Relaxed structures from a DFT study of an ordered monolayer of the thiol C18H38S (R-SH → RS* + ½ H2, R = octadecyl) on bare Mo(110)

They can include metastable forms, forms that only their symmetry keeps from distorting, and reference structures, such as a clean host or a free molecule. Many lattices were held, and may come from another functional. Learned potentials proposed many of the starting structures, and made any amorphous part.

A slab (18 C, 37 H, 12 Mo and 1 S atoms), relaxed in rev-vdW-DF2 with the first 6 atoms held:
68
Lattice="0.9076 5.1342 0 -3.6304 2.5671 0 0 0 48" pbc="T T F"
Mo -1.815 1.284 1
Mo -2.723 3.851 1
Mo 0 3.851 1
Mo 0 0 3.223
Mo -0.908 2.567 3.223
Mo -1.815 5.134 3.223
Mo -1.805 1.291 5.438
Mo 0 3.838 5.447
Mo -2.724 3.851 5.456
Mo -0.905 2.559 7.628
Mo -1.806 5.123 7.624
Mo -2.719 7.684 7.621
S -3.125 4.15 9.444
H -1.026 2.763 10.937
C -0.079 2.225 11.112
H -2.499 6.572 11.086
H -0.284 1.329 11.722
H -1.666 5.14 11.7
C -2.634 5.677 11.724
H -2.631 2.727 13.231
H -0.292 4.057 13.196
C -2.959 6.079 13.166
H -3.115 5.166 13.774
H -0.901 6.392 13.759
C -1.868 6.931 13.815
H 0.498 5.251 15.336
C -2.164 7.283 15.273
H -1.852 3.937 15.367
H -1.01 2.465 15.855
C -1.981 2.994 15.933
H -2.302 6.349 15.852
C -2.265 3.317 17.4
H -3.236 3.844 17.48
H -1.048 5.106 17.5
H -2.391 2.372 17.964
H -0.202 3.632 17.979
C -1.174 4.159 18.061
C -1.458 4.474 19.53
H -1.151 1.13 19.636
H -2.43 4.999 19.612
H -1.583 3.527 20.091
H 0.603 4.791 20.116
C -0.37 5.316 20.196
C -0.658 5.63 21.664
H -1.631 6.154 21.744
H -0.352 2.286 21.773
H -0.784 4.682 22.224
C -0.479 1.338 22.333
H -3.137 3.38 22.255
C -0.77 1.652 23.8
H -1.743 2.176 23.878
H 0.442 3.443 23.912
H -0.897 0.705 24.36
H -2.343 4.537 24.394
C 0.315 2.495 24.471
C 0.021 2.806 25.939
H -0.952 3.331 26.015
H -2.397 7.163 26.061
H -0.11 1.857 26.495
H -1.552 5.688 26.536
C -2.525 6.211 26.615
C -2.817 6.519 28.085
H -2.492 3.181 28.221
H -0.158 4.476 28.16
H -2.946 5.57 28.638
H -1.663 1.697 28.731
C -2.632 2.222 28.748
H -2.873 2.448 29.8

A slab (18 C, 37 H, 12 Mo and 1 S atoms), relaxed in rev-vdW-DF2 with the first 6 atoms held:
68
Lattice="0.9076 5.1342 0 -3.6304 2.5671 0 0 0 48" pbc="T T F"
Mo -1.815 1.284 1
Mo -2.723 3.851 1
Mo 0 3.851 1
Mo 0 0 3.223
Mo -0.908 2.567 3.223
Mo -1.815 5.134 3.223
Mo -0.004 3.84 5.437
Mo -1.809 1.283 5.452
Mo -2.721 3.855 5.456
Mo -3.607 2.575 7.622
Mo -0.891 2.579 7.614
Mo -1.8 5.141 7.631
S -3.226 4.115 9.482
H -1.737 1.695 10.57
C -0.714 1.741 10.979
H -0.538 2.747 11.395
H 0.486 4.797 11.427
C -0.461 0.623 11.977
H -3.1 3.321 12.45
H -1.617 5.484 12.553
C -0.646 5.676 13.049
H -1.657 1.522 13.555
H -0.254 3.615 13.587
C -0.382 4.592 14.095
H -2.451 4.265 14.642
H 0.584 4.795 14.598
C -1.487 4.476 15.145
H -1.62 5.454 15.648
H -1.083 2.42 15.694
C -1.217 3.399 16.196
H -3.286 3.074 16.747
H -0.252 3.61 16.698
C -2.32 3.281 17.248
H -2.45 4.259 17.753
H -1.013 6.358 17.794
C -2.052 2.202 18.298
H -1.087 2.411 18.8
H 0.416 4.446 18.848
C -2.248 7.22 19.35
H -3.285 3.064 19.853
H -1.851 5.163 19.897
C -1.981 6.142 20.4
H -0.421 3.256 20.949
H -1.016 6.35 20.902
C 0.545 3.461 21.452
H -2.693 3.969 21.996
H 0.417 4.439 21.956
C -2.822 4.947 22.501
H -1.263 2.063 23.047
H -1.857 5.152 23.004
C -0.297 2.266 23.551
H -3.536 2.773 24.097
H -0.425 3.244 24.056
C -0.036 1.185 24.6
H -2.703 3.958 25.105
H -1.198 5.99 25.141
C -1.145 1.073 25.647
H -1.284 2.056 26.138
H 0.187 4.162 26.221
C 0.026 5.142 26.712
H -3.564 2.806 27.236
H -2.046 4.787 27.209
C -1.101 5.016 27.737
H -1.261 5.996 28.224
H -0.694 2.959 28.347
C -0.838 3.953 28.803
H 0.072 4.186 29.38
H -1.676 3.878 29.514

A slab (18 C, 37 H, 12 Mo and 1 S atoms), relaxed in rev-vdW-DF2 with the first 6 atoms held:
68
Lattice="0.9076 5.1342 0 -3.6304 2.5671 0 0 0 48" pbc="T T F"
Mo -1.815 1.284 1
Mo -2.723 3.851 1
Mo 0 3.851 1
Mo 0 0 3.223
Mo -0.908 2.567 3.223
Mo -1.815 5.134 3.223
Mo -1.805 1.289 5.438
Mo 0 3.839 5.446
Mo -2.723 3.85 5.457
Mo -0.904 2.557 7.617
Mo -1.806 5.121 7.625
Mo -2.719 7.684 7.623
S -3.137 4.157 9.44
H -1.082 2.762 10.892
C -0.128 2.245 11.087
H -2.587 6.616 11.054
H -0.324 1.354 11.707
H -1.727 5.209 11.684
C -2.707 5.724 11.698
C 0.585 3.564 13.135
H -2.715 2.778 13.201
H -0.379 4.109 13.155
H 0.426 2.652 13.744
H -0.993 6.442 13.739
C -1.958 6.984 13.788
C -2.263 7.34 15.242
H -1.945 3.99 15.339
H 0.401 5.312 15.297
H -1.112 2.514 15.834
H -2.409 6.407 15.822
C -2.081 3.047 15.906
C -2.372 3.371 17.37
H -3.342 3.901 17.445
H -1.154 5.158 17.479
H -2.505 2.426 17.934
H -0.312 3.681 17.954
C -1.282 4.209 18.037
C -1.566 4.517 19.506
H -1.258 1.17 19.623
H -2.537 5.044 19.591
H -1.694 3.567 20.061
H 0.496 4.826 20.086
C -0.475 5.352 20.175
C -0.756 5.65 21.646
H -1.727 6.175 21.736
H -0.448 2.304 21.771
H -3.231 3.39 22.227
H -0.881 4.697 22.196
C -0.573 1.348 22.319
C -0.854 1.64 23.792
H -1.825 2.166 23.884
H 0.363 3.427 23.925
H -0.072 5.819 24.338
H -2.421 4.511 24.375
C 0.238 2.469 24.468
C -0.046 2.754 25.943
H -1.018 3.277 26.034
H -2.462 7.108 26.085
H -0.172 1.795 26.482
H -1.616 5.626 26.536
C -2.589 6.149 26.626
C -2.877 6.435 28.101
H -0.217 4.392 28.185
H -2.548 3.092 28.26
H -3.005 5.478 28.639
H -1.722 1.599 28.75
C -2.69 2.127 28.774
H -2.93 2.339 29.828

A slab (36 C, 74 H, 28 Mo and 2 S atoms), relaxed in rev-vdW-DF2 with the first 14 atoms held:
140
Lattice="4.538 10.2683 0 -3.6304 2.5671 0 0 0 48" pbc="T T F"
Mo -1.815 1.284 1
Mo -2.723 3.851 1
Mo 0 3.851 1
Mo -0.908 6.418 1
Mo 1.815 6.418 1
Mo 0.908 8.985 1
Mo 3.63 8.985 1
Mo 0 0 3.223
Mo -0.908 2.567 3.223
Mo -1.815 5.134 3.223
Mo 0.908 5.134 3.223
Mo 0 7.701 3.223
Mo 2.723 7.701 3.223
Mo 1.815 10.268 3.223
Mo 1.836 6.437 5.433
Mo 2.71 11.554 5.377
Mo -2.725 3.856 5.498
Mo 0.003 3.857 5.465
Mo -0.93 6.396 5.462
Mo 0.91 8.972 5.452
Mo 3.632 8.993 5.477
Mo -0.949 2.537 7.588
Mo 0.931 5.158 7.585
Mo -0.017 7.707 7.619
Mo 1.812 10.303 7.61
Mo 0.91 12.831 7.591
Mo 2.73 7.717 7.677
Mo -1.83 5.132 7.812
S 0.022 3.805 9.364
S 1.307 8.78 9.416
H 0.407 11.438 10.732
H 3.207 10.401 11.028
H -1.315 6.483 11.122
C 0.178 3.689 11.222
C 1.932 8.665 11.179
H 0.16 2.608 11.446
H 1.438 5.424 11.359
H 1.981 7.587 11.403
C 3.275 9.351 11.375
H -0.725 4.158 11.648
C 1.462 4.361 11.67
H 1.147 9.122 11.804
H -2.328 1.755 12.524
H -3.13 3.302 12.824
C 3.701 9.298 12.846
H 0.208 7.024 13.011
C -3.111 2.239 13.139
C 1.698 4.258 13.178
H 0.1 10.808 13.182
H -0.638 8.547 13.298
H -1.925 5.759 13.48
H 2.928 9.786 13.471
C -0.617 7.479 13.592
H 0.857 4.723 13.728
H -0.595 2.299 14.385
C -2.742 2.148 14.621
H -1.398 3.844 14.683
H 1.843 7.547 14.842
H 1.802 11.351 14.927
C -1.397 2.776 14.98
C -0.299 7.374 15.081
H 1.024 9.083 15.144
H -3.54 2.625 15.224
H -0.289 6.307 15.381
C 1.039 8.015 15.443
H -1.109 7.845 15.671
H 1.084 2.824 16.258
C -1.065 2.664 16.469
H 0.272 4.364 16.559
H 3.532 8.077 16.669
H -1.061 1.596 16.763
C 0.274 3.294 16.85
C 1.388 7.911 16.925
H 2.719 9.615 16.978
H -1.874 3.134 17.062
H 1.4 6.844 17.224
C 2.732 8.547 17.274
H 0.589 8.383 17.528
H -0.881 5.914 18.123
C 0.602 3.179 18.339
H 1.933 4.883 18.427
H 1.598 11.167 18.51
H 0.61 2.109 18.631
C -1.69 6.381 18.718
C 3.083 8.437 18.756
H 4.416 10.138 18.822
H -0.208 3.646 18.932
H 3.091 7.368 19.052
C 0.796 11.635 19.114
H 2.283 8.907 19.361
H 0.79 6.446 19.979
C -1.356 6.267 20.205
H -0.034 7.978 20.292
H -1.251 1.414 20.36
H -1.342 5.197 20.498
C -0.019 6.907 20.579
C 1.141 11.517 20.597
H -2.065 2.951 20.679
H 1.464 4.163 20.802
H 1.148 10.447 20.886
C -2.055 1.879 20.964
H 3.968 9.418 21.2
H 2.465 6.983 21.844
C 0.319 6.788 22.065
H 0.43 1.932 22.224
H 1.629 8.507 22.166
C -1.717 1.752 22.448
H 0.339 5.717 22.351
C 1.651 7.434 22.445
H -0.394 3.46 22.553
H -0.494 7.242 22.665
H 2.832 10.948 22.73
C -0.38 2.386 22.828
H -2.525 2.211 23.05
H 0.496 10.099 23.728
C 1.981 7.304 23.931
H -1.533 5.024 24.106
H 3.268 9.039 24.066
H 2.013 6.23 24.204
C -0.049 2.247 24.313
C 3.302 7.963 24.329
H 1.25 3.97 24.445
H 1.158 7.742 24.529
H -0.026 1.172 24.581
C 1.277 2.894 24.709
H -0.867 2.689 24.914
H 2.154 10.677 25.627
C -0.001 10.384 25.816
H 0.131 5.599 25.999
H 1.252 12.157 26.021
H 0.054 9.308 26.069
C -2.024 5.313 26.195
C 1.305 11.072 26.21
H -0.767 7.084 26.385
H 2.794 8.227 26.415
H -1.972 4.237 26.451
C -0.714 6 26.583
H 0.776 3.161 26.796
H 1.535 10.931 27.278
H -0.481 5.865 27.651

A slab (36 C, 74 H, 28 Mo and 2 S atoms), relaxed in rev-vdW-DF2 with the first 14 atoms held:
140
Lattice="-9.076 2.5671 0 -0.9076 -5.1342 0 0 0 48" pbc="T T F"
Mo -2.723 -3.851 1
Mo -9.076 -1.284 1
Mo -6.353 -1.284 1
Mo -3.63 -1.284 1
Mo -0.908 -1.284 1
Mo -7.261 1.283 1
Mo -4.538 1.284 1
Mo -7.261 -2.567 3.223
Mo -4.538 -2.567 3.223
Mo -1.815 -2.567 3.223
Mo -8.168 0 3.223
Mo -5.446 0 3.223
Mo -2.723 0 3.223
Mo 0 0 3.223
Mo -2.729 -3.852 5.449
Mo -9.088 -1.287 5.439
Mo -3.639 -1.313 5.438
Mo -0.889 -1.265 5.432
Mo -6.356 -1.273 5.466
Mo -7.255 1.289 5.464
Mo -4.536 1.273 5.476
Mo -9.98 -2.564 7.593
Mo -7.263 -2.57 7.649
Mo -1.769 -2.538 7.614
Mo -8.184 -0.011 7.641
Mo -2.719 0.002 7.623
Mo -4.583 -2.514 7.662
Mo -5.409 -0.021 7.655
S -3.065 -3.551 9.356
S -6.881 0.863 9.478
H -8.199 -1.412 10.749
H -5.766 -0.736 10.908
H -3.392 -0.215 11.045
C -6.59 -0.032 11.107
C -2.836 -3.787 11.187
H -1.882 -4.335 11.263
H -2.709 -2.785 11.628
C -7.842 -0.759 11.57
H -8.655 -0.033 11.766
C -3.086 0.561 11.776
H -6.254 0.731 11.828
H -4.868 -3.907 11.9
H -8.267 2.119 12.534
H -6.747 -2.314 12.594
C -7.562 -1.598 12.822
H -4.317 -1.575 12.922
H -1.884 -0.809 12.932
C -2.732 -0.117 13.101
C -8.778 -2.367 13.34
H -9.59 -1.655 13.586
H -7.172 -0.95 13.63
C -3.909 -0.89 13.691
H -2.371 0.631 13.834
H -4.732 -0.186 13.928
H -9.167 0.499 14.344
H -6.738 1.205 14.319
C -7.547 1.919 14.572
H -5.161 -3.122 14.725
H -2.735 -2.401 14.694
C -3.552 -1.694 14.938
C -8.741 1.148 15.134
H -8.037 -2.565 15.364
H -0.47 -0.707 15.403
C -4.739 -2.465 15.51
H -3.141 -1.018 15.713
H -5.548 -1.754 15.771
H -0.935 -3.686 16.146
H -7.583 -0.415 16.084
C -8.387 0.298 16.356
H -3.578 -4.015 16.473
H -5.096 0.413 16.517
C -4.386 -3.303 16.736
C -9.574 -0.473 16.933
H -7.955 0.947 17.142
H -1.299 -2.328 17.213
C -4.668 1.062 17.305
H -3.961 -2.648 17.522
H -6.38 -3.359 17.574
H -8.411 -2.042 17.867
H -0.854 -0.175 17.94
C -9.211 -1.328 18.148
H -5.933 -1.201 18.309
H -3.509 -0.497 18.256
C -4.313 0.216 18.525
C -1.321 -4.665 18.727
H -8.773 -0.683 18.933
H -2.12 -3.951 19.01
C -5.502 -0.553 19.097
H -3.884 0.866 19.313
H -6.305 0.161 19.369
H -1.676 -1.803 19.733
H -8.327 1.465 19.659
C -9.127 2.179 19.94
H -4.339 -2.112 20.044
H -6.761 -2.823 20.107
C -5.143 -1.4 20.316
C -1.237 -1.158 20.519
H -9.596 -2.311 20.727
H -2.036 -0.444 20.8
C -6.33 -2.171 20.891
H -4.713 -0.749 21.102
H -7.133 -1.458 21.163
H -2.493 -3.435 21.534
H -9.148 -0.158 21.454
C -0.873 -2.011 21.733
H -5.161 -3.723 21.844
H -6.671 0.69 21.918
C -5.967 -3.012 22.113
C -2.057 -2.782 22.316
H -0.435 -1.365 22.518
H -2.86 -2.07 22.591
C -6.243 1.352 22.696
H -5.537 -2.356 22.895
H -7.956 -3.069 22.96
H -0.885 -4.336 23.261
H -2.386 0.067 23.36
C -1.688 -3.624 23.537
H -5.072 -0.188 23.665
H -7.48 -0.92 23.762
C -5.877 0.526 23.928
C -2.866 -4.395 24.131
H -1.251 -2.969 24.314
H -3.676 -3.687 24.394
C -7.059 -0.236 24.524
H -5.445 1.193 24.699
H -7.87 0.479 24.766
H -0.766 -0.779 25.102
H -3.201 -1.534 25.2
C -1.582 -0.08 25.366
H -5.895 -1.748 25.54
H -8.335 -2.468 25.641
C -6.701 -1.03 25.781
C -2.759 -0.858 25.952
H -2.071 -4.539 26.135
H -3.557 -0.176 26.29
C -7.897 -1.772 26.374
H -6.277 -0.341 26.535
H -8.691 -1.065 26.671
H -2.454 -1.472 26.816
H -7.617 -2.354 27.266

A slab (36 C, 74 H, 28 Mo and 2 S atoms), relaxed in rev-vdW-DF2 with the first 14 atoms held:
140
Lattice="0 7.7012 0 -6.3532 2.5671 0 0 0 48" pbc="T T F"
Mo -1.815 1.284 1
Mo -5.446 3.851 1
Mo -2.723 3.851 1
Mo 0 3.851 1
Mo -3.63 6.418 1
Mo -0.908 6.418 1
Mo -4.538 8.985 1
Mo 0 0 3.223
Mo -3.63 2.567 3.223
Mo -0.908 2.567 3.223
Mo -4.538 5.134 3.223
Mo -1.815 5.134 3.223
Mo -5.446 7.701 3.223
Mo -2.723 7.701 3.223
Mo -1.783 1.307 5.413
Mo -5.461 3.836 5.431
Mo -3.627 6.428 5.43
Mo -0.917 6.377 5.429
Mo -2.739 3.854 5.493
Mo -6.32 6.412 5.499
Mo -4.532 8.983 5.462
Mo -2.689 7.7 7.543
Mo -3.578 2.54 7.621
Mo -6.33 10.226 7.611
Mo -0.998 2.618 7.664
Mo -4.494 5.063 7.735
Mo -1.772 5.099 7.663
Mo -5.504 7.762 7.682
S -3.948 6.815 9.348
S -6.03 4.099 9.373
H -1.416 6.067 10.607
H -3.95 3.058 10.986
H -2.559 4.819 11.128
C -3.374 6.82 11.112
C -5.883 3.99 11.216
C -2.224 5.853 11.337
H -3.076 7.866 11.29
H -5.249 9.639 11.411
H -0.543 1.183 11.582
C -4.85 2.947 11.625
H -5.616 5.003 11.559
H -4.245 6.586 11.746
H -6.14 7.562 12.371
H -2.563 2.053 12.83
C -1.682 5.957 12.765
H -1.052 3.895 12.937
H -1.259 6.968 12.926
C -4.447 3.074 13.098
C -0.624 4.905 13.092
H -4.028 4.084 13.274
H -3.87 8.714 13.41
C -3.427 2.02 13.525
H -2.515 5.862 13.489
H -5.345 3.002 13.744
H -4.592 6.534 14.213
C -0.1 5.028 14.522
H -1.064 1.128 14.66
H -5.99 8.591 14.66
H -5.917 5.514 14.785
C -5.451 6.511 14.912
C -2.924 2.189 14.958
H -2.463 3.189 15.074
H -0.955 4.998 15.226
H -2.383 7.815 15.251
C -1.919 1.112 15.366
H -3.785 2.171 15.656
H -3.085 5.583 16.043
C -4.938 6.657 16.344
H -5.901 2.754 16.478
H -4.469 7.653 16.467
H -4.413 4.577 16.633
C -3.941 5.573 16.747
C -1.396 1.264 16.794
H -0.924 2.259 16.911
H -5.796 6.643 17.045
H -0.872 6.883 17.075
C -0.398 0.177 17.189
H -2.25 1.252 17.5
H -1.565 4.657 17.868
C -3.42 5.728 18.174
H -4.373 1.815 18.299
H -2.952 6.725 18.289
H -2.889 3.649 18.461
C -6.221 2.893 18.614
C -2.419 4.646 18.575
H -5.747 3.887 18.729
H -4.273 5.716 18.88
H -5.697 8.513 18.899
C -5.223 9.507 19.01
H -0.719 0.316 19.324
H -0.038 3.734 19.698
C -1.895 4.801 20.001
H -1.428 5.799 20.115
H -2.841 8.587 20.127
H -1.362 2.723 20.287
C -4.693 1.96 20.435
C -0.894 3.72 20.402
H -4.22 2.955 20.547
H -2.748 4.789 20.709
H -4.166 7.581 20.721
C -3.694 8.576 20.834
H -5.545 9.653 21.144
H -4.87 5.373 21.547
C -0.376 3.878 21.831
H -6.261 7.442 21.945
H -1.315 7.659 21.974
H -6.201 4.367 22.131
C -5.732 5.364 22.245
C -3.172 8.731 22.262
H -2.7 2.025 22.377
H -1.234 3.869 22.532
H -2.648 6.65 22.546
C -2.178 7.645 22.669
H -4.029 8.724 22.965
H -3.362 4.462 23.415
C -5.226 5.53 23.677
H -4.761 6.528 23.788
H -6.163 9.298 23.846
H -4.694 3.455 23.991
C -4.23 4.454 24.105
C -1.675 7.795 24.104
H -1.206 1.089 24.229
H -6.089 5.524 24.372
H -1.149 5.714 24.385
C -0.686 6.71 24.525
H -2.542 7.784 24.795
H -1.859 3.538 25.284
C -3.732 4.623 25.542
H -3.269 5.621 25.651
H -4.701 8.307 25.733
H -3.193 2.539 25.901
C -2.736 3.541 25.954
C -0.211 6.851 25.972
H -6.092 2.708 26.102
H -4.598 4.616 26.23
H -6.056 7.326 26.331
C -5.586 8.321 26.392
H -1.09 6.843 26.643
H -2.371 3.69 26.983
H -5.233 8.464 27.425

A slab (18 C, 37 H, 16 Mo and 1 S atoms), relaxed in rev-vdW-DF2 with the first 8 atoms held:
72
Lattice="-5.4456 0 0 -0.9076 -5.1342 0 0 0 48" pbc="T T F"
Mo -5.446 -3.851 1
Mo -2.723 -3.851 1
Mo -3.63 -1.284 1
Mo -0.908 -1.284 1
Mo -4.538 -2.567 3.223
Mo -1.815 -2.567 3.223
Mo -2.723 0 3.223
Mo 0 0 3.223
Mo -5.442 -3.859 5.448
Mo -3.624 -1.251 5.434
Mo -0.931 -1.307 5.438
Mo -2.722 -3.849 5.476
Mo -4.536 -2.557 7.598
Mo -1.861 -2.532 7.63
Mo -0.045 -0.005 7.636
Mo -2.662 -0.04 7.682
S -5.077 -4.09 9.357
H -0.559 -1.814 10.703
H -1.789 -3.002 11.148
C -5.212 -3.754 11.182
C -0.776 -2.639 11.412
H -4.195 -3.464 11.497
H -5.488 -4.705 11.67
H -1.541 -0.161 12.269
C -0.755 -2.093 12.841
H -2.768 -1.288 12.855
C -1.734 -0.934 13.04
H -5.176 -1.745 13.079
H -0.976 -2.899 13.568
H -3.342 -3.511 13.864
C -1.641 -0.308 14.431
H -4.553 -4.624 14.509
H -1.51 -5.094 14.601
C -3.51 -4.275 14.648
H -1.824 -1.085 15.2
H -4.192 -1.709 15.446
C -3.367 -3.624 16.024
H -2.324 -3.269 16.15
H -5.372 -2.817 16.151
C -4.328 -2.458 16.25
H -3.519 -4.387 16.812
H -5.9 -5.008 17.019
C -4.15 -1.779 17.607
H -3.107 -1.416 17.7
H -0.711 -0.979 17.755
C -5.113 -0.614 17.834
H -4.278 -2.526 18.415
H -1.235 -3.153 18.596
C -5.828 -5.055 19.182
H -4.785 -4.688 19.259
H -2.389 -4.262 19.342
C -1.346 -3.893 19.413
H -5.035 -0.662 19.997
H -2.011 -1.298 20.187
C -1.147 -3.2 20.76
H -5.551 -2.827 20.828
H -3.156 -2.417 20.931
C -2.115 -2.043 21
H -1.251 -3.942 21.574
H -3.688 -4.583 21.796
C -1.914 -1.355 22.351
H -0.875 -0.977 22.418
H -3.927 -0.579 22.522
C -2.887 -0.204 22.6
H -2.015 -2.101 23.161
H -4.495 -2.749 23.415
C -3.603 -4.665 23.959
H -2.565 -4.291 24.033
H -5.625 -3.882 24.185
C -4.584 -3.518 24.199
H -2.803 -0.289 24.757
H -4.414 -3.03 25.171

A slab (18 C, 37 H, 16 Mo and 1 S atoms), relaxed in rev-vdW-DF2 with the first 8 atoms held:
72
Lattice="5.4456 0 0 -1.8152 5.1342 0 0 0 48" pbc="T T F"
Mo 0.908 1.284 1
Mo 3.63 1.284 1
Mo 0 3.851 1
Mo 2.723 3.851 1
Mo 0 0 3.223
Mo 2.723 0 3.223
Mo -0.908 2.567 3.223
Mo 1.815 2.567 3.223
Mo 0.016 3.843 5.412
Mo 0.909 1.283 5.479
Mo 3.626 1.287 5.456
Mo 2.727 3.849 5.48
Mo 1.737 2.622 7.639
Mo -1.772 5.096 7.573
Mo -0.887 2.546 7.667
Mo 0.924 5.12 7.667
S 3.158 1.649 9.453
H 3.037 4.384 10.474
H 1.389 2.505 10.885
C 2.473 2.389 11.043
C 3.16 3.708 11.344
H -1.196 3.546 11.455
H 2.648 1.634 11.828
H -0.399 1.248 12.072
H 1.513 4.574 12.447
C 2.595 4.381 12.596
C 5.122 0.557 12.935
H 0.759 0.358 13.069
H 2.665 3.692 13.459
H -0.232 3.238 13.705
H 3.487 1.426 14.058
C 4.57 1.228 14.192
C -0.166 2.531 14.555
H 0.916 2.332 14.697
H 4.64 0.524 15.043
H 1.737 0.067 15.341
H 3.636 3.389 15.671
C -0.728 3.191 15.814
C -0.021 4.492 16.19
H 1.059 4.292 16.342
H -0.664 2.48 16.66
H 1.886 2.025 16.982
H 0.142 0.222 17.288
C 1.221 0.017 17.443
C 1.93 1.314 17.83
H 3.007 1.108 17.994
H -0.544 4.439 18.29
H 2.024 3.981 18.628
H 0.27 2.184 18.911
C 1.346 1.975 19.078
C 2.056 3.268 19.474
H 3.13 3.056 19.648
H 1.384 1.261 19.923
H 3.965 0.799 20.286
H 0.39 4.141 20.543
C 1.463 3.926 20.719
C 3.99 0.081 21.128
H 3.247 5 21.308
H 1.49 3.209 21.562
H 4.079 2.743 21.958
H 2.317 0.95 22.19
C 3.389 0.733 22.373
C 4.098 2.018 22.796
H -0.277 1.803 22.984
H 3.41 0.011 23.211
H -1.239 4.688 23.646
H 2.421 2.883 23.85
C 3.489 2.665 24.041
C -1.234 3.945 24.46
H -0.18 3.739 24.711
H 3.506 1.936 24.872
H 3.742 4.409 25.342

A slab (18 C, 37 H, 16 Mo and 1 S atoms), relaxed in rev-vdW-DF2 with the first 8 atoms held:
72
Lattice="3.6304 5.1342 0 -3.6304 2.5671 0 0 0 48" pbc="T T F"
Mo -1.815 1.284 1
Mo 0.908 1.284 1
Mo 0 3.851 1
Mo 2.723 3.851 1
Mo 0 0 3.223
Mo -0.908 2.567 3.223
Mo 1.815 2.567 3.223
Mo 0.908 5.134 3.223
Mo -0.898 6.408 5.406
Mo 0.901 1.29 5.459
Mo 0.007 3.856 5.475
Mo 1.816 6.413 5.474
Mo -1.779 5.131 7.631
Mo 0.888 5.16 7.584
Mo 0.02 7.675 7.628
Mo -0.899 2.567 7.651
S 0.498 1.556 9.428
H 1.418 6.2 10.489
H -0.643 2.974 11.036
C -0.323 1.919 11.077
H 2.521 5.053 11.264
C 2.153 6.096 11.313
H 0.472 1.812 11.834
H -0.422 5.421 12.114
H -2.563 2.249 12.677
C 1.462 6.349 12.652
H 0.724 4.332 12.912
C 0.326 5.366 12.932
H -1.424 1.155 13.471
H 1.395 2.098 13.806
H 2.869 4.087 14.29
C -0.353 5.624 14.275
H -1.059 3.601 14.587
C -1.466 4.632 14.602
H 0.411 5.592 15.077
H -0.382 1.367 15.478
C 1.498 2.329 15.95
H 1.09 3.359 15.963
C 0.384 1.337 16.278
H -2.838 2.874 16.266
H -1.364 4.866 16.748
H 1.462 5.78 17.143
C -0.288 1.604 17.623
H -0.693 2.635 17.635
H 2.631 4.717 17.935
C 2.225 5.748 17.947
H 0.477 1.571 18.425
H -0.334 5.064 18.811
H -2.482 1.913 19.302
C 1.551 6.015 19.29
H 0.832 3.997 19.601
C 0.43 5.029 19.614
H 2.314 5.98 20.093
H -2.132 4.352 20.492
C -0.242 5.297 20.959
H -0.643 6.329 20.971
H -0.961 3.279 21.267
C -1.362 4.311 21.288
H 0.524 5.262 21.759
H -0.292 1.08 22.187
C -2.021 4.575 22.641
H 1.213 3.041 22.661
H -2.75 2.558 22.937
C 0.487 1.026 22.973
H -1.25 4.532 23.436
H 1.55 5.476 23.895
C -0.158 1.276 24.337
H -0.548 2.31 24.369
H 2.725 4.386 24.664
C 2.35 5.423 24.654
H 0.62 1.219 25.121
H 1.893 5.625 25.635
